Relaxed surfaces of BaYCuFeO5 (P4mm)

Miller indices refer to the conventional cell with roughly a = 3.9 Å, c = 7.9 Å. A slab's termination, or an adsorbate's site, needn't be the most stable one. Unless it was free, the lattice is the bulk crystal's, which may come from another functional.

A (101) slab (8 Ba, 8 Cu, 8 Fe, 40 O and 8 Y atoms), relaxed in r2SCAN with the first 26 atoms held:
72
Lattice="7.7145 0 0 0 8.6414 0 0 0 29.6067" pbc="T T F"
O 1.929 7.117 12.33
O 5.786 7.117 12.33
O 1.929 3.964 12.913
O 5.786 3.964 12.913
Y 0 8.412 12.976
Y 3.857 8.412 12.976
O 1.929 1.009 13.594
O 5.786 1.009 13.594
Cu 1.929 6.097 13.976
Cu 5.786 6.097 13.976
O 0 6.256 14.056
O 3.857 6.256 14.056
Ba 0 3.434 14.803
Ba 3.857 3.434 14.803
O 0 0.148 15.32
O 3.857 0.148 15.32
Fe 1.929 0.592 15.541
Fe 5.786 0.592 15.541
O 1.929 5.396 15.782
O 5.786 5.396 15.782
O 1.929 2.242 16.364
O 5.786 2.242 16.364
Y 0 6.69 16.428
Y 3.857 6.69 16.428
O 1.929 7.928 17.045
O 5.786 7.928 17.045
Ba 0 6.976 8.083
O 0 3.386 8.258
O 3.857 3.389 8.332
Fe 1.932 3.849 8.684
Fe 5.783 3.849 8.684
O 1.838 0.334 8.924
O 5.876 0.334 8.924
O 1.77 5.551 9.294
O 5.945 5.552 9.294
Y 3.857 1.346 9.534
Y 0 1.506 9.642
O 1.928 2.795 10.234
O 5.786 2.795 10.234
Cu 1.938 7.867 10.512
Cu 5.777 7.867 10.512
O 0 7.909 10.595
O 3.857 7.969 10.648
Ba 3.857 5.231 11.154
Ba 0 5.145 11.374
O 3.857 1.834 11.835
O 0 1.848 11.882
Fe 1.953 2.316 12.123
Fe 5.762 2.316 12.123
Cu 1.919 4.317 17.38
Cu 5.795 4.317 17.38
O 3.857 4.52 17.481
O 0 4.553 17.532
Ba 3.857 1.596 18.19
Ba 0 1.553 18.355
O 0 7.072 18.744
O 3.857 7.063 18.765
O 1.939 3.543 19.111
O 5.776 3.543 19.111
Fe 1.896 7.442 19.055
Fe 5.819 7.442 19.055
Y 3.857 4.848 19.756
Y 0 4.948 19.832
O 2.048 0.464 19.903
O 5.666 0.464 19.903
O 2.001 6.053 20.416
O 5.714 6.053 20.416
Cu 1.9 2.553 20.761
Cu 5.815 2.553 20.761
O 0 2.93 20.927
O 3.857 2.715 20.971
Ba 3.857 8.306 21.424

A (101) slab (8 Ba, 8 Cu, 8 Fe, 40 O and 8 Y atoms, net moment 0.4 μB), relaxed in r2SCAN with the first 26 atoms held:
72
Lattice="7.7145 0 0 0 8.6414 0 0 0 29.224" pbc="T T F"
Ba 0 5.155 12.179
Ba 3.857 5.155 12.179
O 0 1.87 12.695
O 3.857 1.87 12.695
Fe 1.929 2.314 12.916
Fe 5.786 2.314 12.916
O 1.929 7.117 13.157
O 5.786 7.117 13.157
O 1.929 3.964 13.739
O 5.786 3.964 13.739
Y 0 8.412 13.803
Y 3.857 8.412 13.803
O 1.929 1.009 14.421
O 5.786 1.009 14.421
Cu 1.929 6.097 14.803
Cu 5.786 6.097 14.803
O 0 6.256 14.883
O 3.857 6.256 14.883
Ba 0 3.434 15.63
Ba 3.857 3.434 15.63
O 0 0.148 16.146
O 3.857 0.148 16.146
Fe 1.929 0.592 16.368
Fe 5.786 0.592 16.368
O 1.929 5.396 16.609
O 5.786 5.396 16.609
Cu 1.929 1.091 7.84
Cu 5.786 1.091 7.839
O 0 0.917 8.008
O 3.857 0.917 8.008
Ba 0 7.043 8.848
Ba 3.857 7.043 8.848
O 0 3.738 9.177
O 3.857 3.738 9.177
Fe 1.929 3.969 9.496
Fe 5.786 3.969 9.496
O 1.929 0.21 9.795
O 5.786 0.209 9.795
O 1.929 5.72 10.063
O 5.786 5.72 10.063
Y 0 1.514 10.264
Y 3.857 1.514 10.264
O 1.929 2.796 10.968
O 5.786 2.795 10.967
Cu 1.929 7.904 11.423
Cu 5.786 7.904 11.423
O 0 7.967 11.402
O 3.857 7.967 11.402
O 1.929 2.242 17.169
O 5.786 2.256 17.163
Y 3.9 6.724 17.244
Y 7.672 6.724 17.244
O 5.786 7.91 17.761
O 1.929 7.91 17.943
Cu 5.786 4.327 18.25
Cu 1.929 4.348 18.254
O 0.003 4.572 18.323
O 3.854 4.572 18.323
Ba 3.86 1.694 19.212
Ba 7.711 1.694 19.212
O 3.992 7.138 19.57
O 7.58 7.138 19.57
Fe 1.929 7.567 19.86
O 5.786 3.632 20.036
Fe 5.786 7.473 20.012
O 1.929 3.672 20.069
O 5.786 0.49 20.391
O 1.929 0.493 20.527
Y 0.002 5.075 20.497
Y 3.855 5.075 20.497
O 1.929 6.176 21.04
O 5.786 6.067 21.158

A (103) slab (10 Ba, 10 Cu, 10 Fe, 50 O and 10 Y atoms), relaxed in r2SCAN with the first 36 atoms held:
90
Lattice="7.7145 0 0 0 13.9177 0 0 0 27.6002" pbc="T T F"
Fe 1.929 1.437 11.738
Fe 5.786 1.437 11.738
O 1.929 8.695 12.186
O 5.786 8.695 12.186
O 1.929 13.475 12.397
O 5.786 13.475 12.397
Ba 0 4.27 12.506
Ba 3.857 4.27 12.506
Cu 1.929 6.993 13.109
Cu 5.786 6.993 13.109
O 1.929 2.461 13.271
O 5.786 2.461 13.271
O 0 7.092 13.258
O 3.857 7.092 13.258
Y 0 9.499 13.389
Y 3.857 9.499 13.389
O 0 11.871 13.468
O 3.857 11.871 13.468
Fe 1.929 12.147 13.881
Fe 5.786 12.147 13.881
O 1.929 5.488 14.329
O 5.786 5.488 14.329
O 1.929 10.268 14.54
O 5.786 10.268 14.54
Ba 0 1.063 14.65
Ba 3.857 1.063 14.65
Cu 1.929 3.785 15.253
Cu 5.786 3.785 15.253
O 0 3.885 15.401
O 3.857 3.885 15.401
O 1.929 13.172 15.414
O 5.786 13.172 15.414
Y 0 6.292 15.532
Y 3.857 6.292 15.532
O 0 8.664 15.611
O 3.857 8.664 15.611
O 1.929 1.319 8.221
O 5.786 1.319 8.221
Cu 1.929 13.44 8.868
Cu 5.786 13.44 8.868
O 0 4.431 9.031
O 3.857 4.431 9.031
O 0 13.537 9.045
O 3.857 13.537 9.045
Y 0 1.889 9.102
Y 3.857 1.889 9.102
Fe 1.929 4.524 9.545
Fe 5.786 4.524 9.545
O 1.929 11.947 10.113
O 5.786 11.947 10.113
O 1.929 2.945 10.482
O 5.786 2.945 10.482
Ba 0 7.535 10.471
Ba 3.857 7.535 10.471
O 1.929 5.874 10.836
O 5.786 5.874 10.836
Cu 1.929 10.267 10.973
Cu 5.786 10.267 10.973
O 0 10.201 11.119
O 3.857 10.201 11.119
Y 0 12.676 11.153
Y 3.857 12.676 11.153
O 0 1.198 11.307
O 3.857 1.198 11.307
Fe 1.929 8.947 16.052
Fe 5.786 8.947 16.052
O 1.929 2.217 16.286
O 5.786 2.217 16.286
O 1.929 7.089 16.651
O 5.786 7.089 16.651
Ba 0 11.746 16.71
Ba 3.857 11.746 16.71
Cu 1.929 0.656 17.419
Cu 5.786 0.656 17.419
O 1.929 10.052 17.549
O 5.786 10.052 17.549
O 0 0.64 17.611
O 3.857 0.64 17.611
Y 0 3.107 17.63
Y 3.857 3.107 17.63
O 0 5.485 17.725
O 3.857 5.485 17.725
Fe 1.929 5.578 18.309
Fe 5.786 5.578 18.309
O 1.929 3.708 18.582
O 5.786 3.708 18.582
Ba 0 8.193 18.779
Ba 3.857 8.193 18.779
O 1.929 6.864 19.565
O 5.786 6.864 19.565

A (102) slab (8 Ba, 8 Cu, 8 Fe, 40 O and 8 Y atoms), relaxed in r2SCAN with the first 30 atoms held:
72
Lattice="7.7145 0 0 3.8573 10.9229 0 0 0 26.2788" pbc="T T F"
O 3.857 2.16 11.265
O 7.715 2.16 11.265
Fe 1.929 2.512 11.615
Fe 5.786 2.512 11.615
Y 3.857 10.741 11.652
Y 7.715 10.741 11.652
Ba 3.857 5.441 11.813
Ba 7.715 5.441 11.813
Cu 5.786 8.229 11.87
Cu 9.643 8.229 11.87
O 3.857 8.355 11.996
O 7.715 8.355 11.996
O 1.929 0.798 12.63
O 5.786 0.798 12.63
O 1.929 3.817 12.917
O 5.786 3.817 12.917
O 5.786 6.993 13.361
O 9.643 6.993 13.361
O 3.857 10.359 13.995
O 7.715 10.359 13.995
Fe 5.786 10.71 14.346
Fe 9.643 10.71 14.346
Y 3.857 8.017 14.383
Y 7.715 8.017 14.383
Ba 3.857 2.716 14.544
Ba 7.715 2.716 14.544
Cu 5.786 5.504 14.601
Cu 9.643 5.504 14.601
O 3.857 5.631 14.727
O 7.715 5.631 14.727
O 1.929 1.775 8.159
O 5.786 1.775 8.159
O 3.857 4.807 8.329
O 7.715 4.807 8.329
Fe 1.929 5.072 8.821
Fe 5.786 5.072 8.821
Y 3.857 2.486 8.952
Y 7.715 2.486 8.952
Cu 1.929 0.17 9.164
Cu 5.786 0.17 9.164
Ba 3.857 8.28 9.173
Ba 7.715 8.28 9.173
O 3.857 0.106 9.274
O 7.715 0.106 9.274
O 5.786 6.654 9.77
O 9.643 6.654 9.77
O 1.929 3.731 10.092
O 5.786 3.731 10.092
O 5.786 9.679 10.517
O 9.643 9.679 10.517
O 5.786 8.981 15.266
O 9.643 8.981 15.266
O 1.929 1.066 15.677
O 5.786 1.066 15.677
O 1.929 4.167 15.908
O 5.786 4.167 15.908
O 3.857 7.699 16.685
O 7.715 7.699 16.685
Y 3.857 5.333 17.061
Y 7.715 5.333 17.061
Fe 5.786 7.942 17.185
Fe 9.643 7.942 17.185
Cu 1.929 2.846 17.288
Cu 5.786 2.846 17.288
Ba 3.857 10.776 17.329
Ba 7.715 10.776 17.329
O 3.857 2.958 17.504
O 7.715 2.958 17.504
O 5.786 6.155 17.809
O 9.643 6.155 17.809
O 5.786 9.427 18.161
O 9.643 9.427 18.162

A (102) slab (8 Ba, 8 Cu, 8 Fe, 40 O and 8 Y atoms, net moment 0.9 μB), relaxed in r2SCAN with the first 30 atoms held:
72
Lattice="7.7145 0 0 3.8573 10.9229 0 0 0 26.2788" pbc="T T F"
O 3.857 2.16 11.265
O 7.715 2.16 11.265
Fe 1.929 2.512 11.615
Fe 5.786 2.512 11.615
Y 3.857 10.741 11.652
Y 7.715 10.741 11.652
Ba 3.857 5.441 11.813
Ba 7.715 5.441 11.813
Cu 5.786 8.229 11.87
Cu 9.643 8.229 11.87
O 3.857 8.355 11.996
O 7.715 8.355 11.996
O 1.929 0.798 12.63
O 5.786 0.798 12.63
O 1.929 3.817 12.917
O 5.786 3.817 12.917
O 5.786 6.993 13.361
O 9.643 6.993 13.361
O 3.857 10.359 13.995
O 7.715 10.359 13.995
Fe 5.786 10.71 14.346
Fe 9.643 10.71 14.346
Y 3.857 8.017 14.383
Y 7.715 8.017 14.383
Ba 3.857 2.716 14.544
Ba 7.715 2.716 14.544
Cu 5.786 5.504 14.601
Cu 9.643 5.504 14.601
O 3.857 5.631 14.727
O 7.715 5.631 14.727
O 1.929 1.784 8.156
O 5.786 1.784 8.155
O 3.858 4.809 8.333
O 7.714 4.809 8.333
Fe 1.929 5.073 8.825
Fe 5.786 5.073 8.825
Y 3.858 2.487 8.948
Y 7.714 2.487 8.948
Cu 1.929 0.175 9.164
Cu 5.786 0.175 9.164
Ba 3.858 8.285 9.175
Ba 7.714 8.285 9.175
O 3.858 0.108 9.277
O 7.714 0.108 9.277
O 5.786 6.655 9.772
O 9.643 6.656 9.772
O 1.929 3.736 10.098
O 5.786 3.734 10.098
O 5.786 9.683 10.521
O 9.643 9.684 10.522
O 5.786 8.988 15.213
O 9.643 8.945 15.332
O 5.786 1.049 15.68
O 1.929 1.065 15.68
O 1.929 4.176 15.925
O 5.786 4.164 15.911
O 3.979 7.73 16.726
O 7.593 7.73 16.726
Y 3.826 5.319 17.04
Y 7.746 5.319 17.04
Fe 5.786 7.894 17.182
Fe 9.643 8.033 17.192
Cu 1.929 2.849 17.335
Cu 5.786 2.886 17.346
Ba 3.853 10.84 17.334
Ba 7.719 10.84 17.334
O 3.861 2.978 17.532
O 7.711 2.978 17.532
O 5.786 6.162 17.775
O 9.643 6.219 17.76
O 5.786 9.385 18.072
O 9.643 9.508 18.203

A (001) slab (4 Ba, 4 Cu, 4 Fe, 20 O and 4 Y atoms, net moment 0.2 μB), relaxed in r2SCAN with the first 12 atoms held:
36
Lattice="5.455 0 0 0 5.455 0 0 0 29.2515" pbc="T T F"
O 2.728 0 13.249
O 0 2.728 13.249
Ba 0 0 13.619
Ba 2.728 2.728 13.619
Cu 2.728 0 15.633
Cu 0 2.728 15.633
O 1.364 1.364 15.811
O 4.091 1.364 15.811
O 1.364 4.091 15.811
O 4.091 4.091 15.811
Y 0 0 17.257
Y 2.728 2.728 17.257
Cu 2.728 0 7.864
Cu 0 2.728 7.863
O 1.364 1.364 8.177
O 4.091 1.364 8.177
O 1.364 4.091 8.177
O 4.091 4.091 8.177
Y 0 0 9.455
Y 2.728 2.728 9.455
O 1.361 1.366 10.961
O 4.094 1.366 10.961
O 1.361 4.089 10.961
O 4.094 4.089 10.961
Fe 2.728 0 11.4
Fe 0 2.728 11.395
O 1.371 1.357 18.748
O 4.084 1.357 18.748
O 1.371 4.098 18.748
O 4.084 4.098 18.748
Fe 2.728 0 19.154
Fe 0 2.728 19.186
Ba 0 0 20.968
Ba 2.728 2.728 20.968
O 2.728 0 21.074
O 0 2.728 21.094

A (100) slab (12 Ba, 12 Cu, 12 Fe, 60 O and 12 Y atoms), relaxed in r2SCAN with the first 56 atoms held:
108
Lattice="7.7145 0 0 0 15.4654 0 0 0 27.3718" pbc="T T F"
Cu 1.929 1.967 11.757
Cu 5.786 1.967 11.757
O 0 2.145 11.757
O 3.857 2.145 11.757
O 0 4.976 11.757
O 3.857 4.976 11.757
Fe 1.929 5.472 11.757
Fe 5.786 5.472 11.757
O 1.929 7.316 11.757
O 5.786 7.316 11.757
Cu 1.929 9.699 11.757
Cu 5.786 9.699 11.757
O 0 9.878 11.757
O 3.857 9.878 11.757
O 0 12.708 11.757
O 3.857 12.708 11.757
Fe 1.929 13.205 11.757
Fe 5.786 13.205 11.757
O 1.929 15.049 11.757
O 5.786 15.049 11.757
O 1.929 2.145 13.686
O 5.786 2.145 13.686
Y 0 3.591 13.686
Y 3.857 3.591 13.686
O 1.929 4.976 13.686
O 5.786 4.976 13.686
Ba 0 7.685 13.686
Ba 3.857 7.685 13.686
O 1.929 9.878 13.686
O 5.786 9.878 13.686
Y 0 11.324 13.686
Y 3.857 11.324 13.686
O 1.929 12.708 13.686
O 5.786 12.708 13.686
Ba 0 15.418 13.686
Ba 3.857 15.418 13.686
Cu 1.929 1.967 15.615
Cu 5.786 1.967 15.615
O 0 2.145 15.615
O 3.857 2.145 15.615
O 0 4.976 15.615
O 3.857 4.976 15.615
Fe 1.929 5.472 15.615
Fe 5.786 5.472 15.615
O 1.929 7.316 15.615
O 5.786 7.316 15.615
Cu 1.929 9.699 15.615
Cu 5.786 9.699 15.615
O 0 9.878 15.615
O 3.857 9.878 15.615
O 0 12.708 15.615
O 3.857 12.708 15.615
Fe 1.929 13.205 15.615
Fe 5.786 13.205 15.615
O 1.929 15.049 15.615
O 5.786 15.049 15.615
Cu 1.929 1.884 7.921
Cu 5.786 1.884 7.921
O 0 1.802 8.019
O 3.857 1.802 8.019
O 0 4.907 7.95
O 3.857 4.907 7.95
Fe 1.929 5.381 8.06
Fe 5.786 5.381 8.06
O 1.929 7.129 8.125
O 5.786 7.129 8.125
Ba 0 7.761 9.665
Ba 3.857 7.761 9.665
Y 0 3.495 9.782
Y 3.857 3.495 9.782
O 1.929 10.029 9.835
O 5.786 10.029 9.835
O 1.929 12.835 9.834
O 5.786 12.835 9.834
O 1.929 1.943 9.863
O 5.786 1.943 9.863
O 1.929 4.758 9.898
O 5.786 4.758 9.898
Ba 0 15.31 9.858
Ba 3.857 15.31 9.858
Y 0 11.359 10.021
Y 3.857 11.359 10.021
Y 0 3.626 17.351
Y 3.857 3.626 17.351
O 1.929 2.297 17.537
O 5.786 2.297 17.537
O 1.929 5.102 17.538
O 5.786 5.102 17.538
Ba 0 7.577 17.514
Ba 3.857 7.577 17.514
O 1.929 9.676 17.508
O 5.786 9.676 17.508
O 1.929 12.491 17.474
O 5.786 12.491 17.474
Y 0 11.228 17.59
Y 3.857 11.228 17.59
Ba 0 0.028 17.707
Ba 3.857 0.028 17.707
O 1.929 14.861 19.247
O 5.786 14.861 19.247
Fe 1.929 13.114 19.312
Fe 5.786 13.114 19.312
O 0 9.535 19.353
O 3.857 9.535 19.353
O 0 12.639 19.422
O 3.857 12.639 19.422
Cu 1.929 9.617 19.451
Cu 5.786 9.617 19.451
